Relaxed point defects in NiTe2K2 (Immm)

Each is one defect in a periodic cell, named by the atoms that it adds and removes. Nearby atoms may have rearranged, and its site needn't be the most stable one. Unless it was free, the lattice is the bulk crystal's, which may come from another functional.

One K vacancy (K37Ni19Te38, charge -1), relaxed in r2SCAN+rVV10:
94
Lattice="13.3727 3.9186 -5.0959 11.4623 0 10.1917 9.5519 -11.7559 -5.0959" pbc="T T T"
K 19.116 -3.93 -8.155
K 21.455 -7.836 -7.17
K 17.313 -7.835 -7.117
Te 11.457 -10.116 -5.106
Te 15.297 -10.069 -5.126
Te 11.462 -5.598 -5.098
Te 15.288 -5.598 -5.106
Te 19.129 -5.581 -5.101
Ni 13.371 -3.931 -5.102
Ni 17.196 -3.927 -5.099
Ni 21.002 -3.875 -5.072
Te 15.276 -2.265 -5.095
Te 19.066 -2.227 -5.088
Te 15.28 2.293 -5.1
Te 22.923 -5.517 -5.05
K 24.827 -7.835 -3.191
K 9.589 -7.889 -3.052
K 13.353 -7.894 -3.056
K 17.2 -7.859 -3.087
K 21.036 -7.848 -3.098
K 28.623 -7.828 -3.08
K 9.559 0.016 -3.074
K 13.392 0.047 -3.058
K 17.142 0.056 -3.045
K 7.622 -3.922 -2.013
K 11.456 -3.918 -2.025
K 15.294 -3.922 -2.031
K 19.121 -3.918 -2.033
K 22.936 -3.889 -2.007
K 26.728 -3.882 -2.011
Te 17.149 -9.509 -0.016
Te 21.001 -9.516 -0.017
Te 24.832 -9.492 -0.049
Ni 19.086 -7.855 -0.014
Ni 11.452 -7.776 0.03
Ni 15.273 -7.806 0.024
Ni 22.912 -7.844 -0.026
Ni 26.736 -7.825 -0.017
Ni 30.556 -7.83 -0.004
Te 17.204 -6.166 -0.012
Te 20.999 -6.19 -0.004
Te 24.82 -6.175 -0.041
Te 28.648 -6.159 0.003
Te 9.53 -6.126 0.007
Te 13.377 -6.133 0.001
Te 5.739 -1.655 -0.02
Te 9.533 -1.672 -0.013
Te 13.366 -1.704 0.002
Te 17.214 -1.709 0.014
Te 21.036 -1.679 0.014
Te 24.832 -1.641 0.019
Ni 15.289 -0.062 0.035
Ni 3.828 0.012 -0.042
Ni 7.647 0.017 -0.027
Ni 11.467 -0.032 0.012
Ni 19.106 -0.034 0.03
Ni 22.911 0.016 0.005
Te 13.392 1.602 0.035
Te 9.588 1.669 -0.023
Te 20.979 1.672 -0.003
Te 13.349 -9.441 0.051
Te 17.186 1.604 0.052
K 7.601 -3.898 2.032
K 11.443 -3.909 2.023
K 15.292 -3.921 2.031
K 19.121 -3.934 2.026
K 22.927 -3.936 2.017
K 26.735 -3.926 2.022
K 24.855 -7.858 3.047
K 5.287 0.008 3.025
K 21.027 -7.867 3.07
K 17.2 -7.84 3.059
K 9.431 0.008 3.055
K 13.359 -0.023 3.082
K 17.187 -0.02 3.092
K 20.984 0.013 3.069
K 24.828 0.031 3.079
Te 19.088 -10.081 5.074
Te 15.283 -5.576 5.12
Te 19.109 -5.596 5.105
Ni 13.371 -3.904 5.099
Ni 17.2 -3.922 5.106
Ni 21.016 -3.928 5.098
Te 15.291 -2.252 5.108
Te 19.11 -2.258 5.104
Te 22.926 -2.26 5.089
Te 11.448 -2.239 5.087
Te 19.091 2.266 5.099
Te 22.904 2.258 5.073
K 9.53 0.012 7.105
K 13.366 0.009 7.107
K 17.182 0.014 7.12
K 15.249 -3.888 8.193
Ni 11.45 0.004 10.148
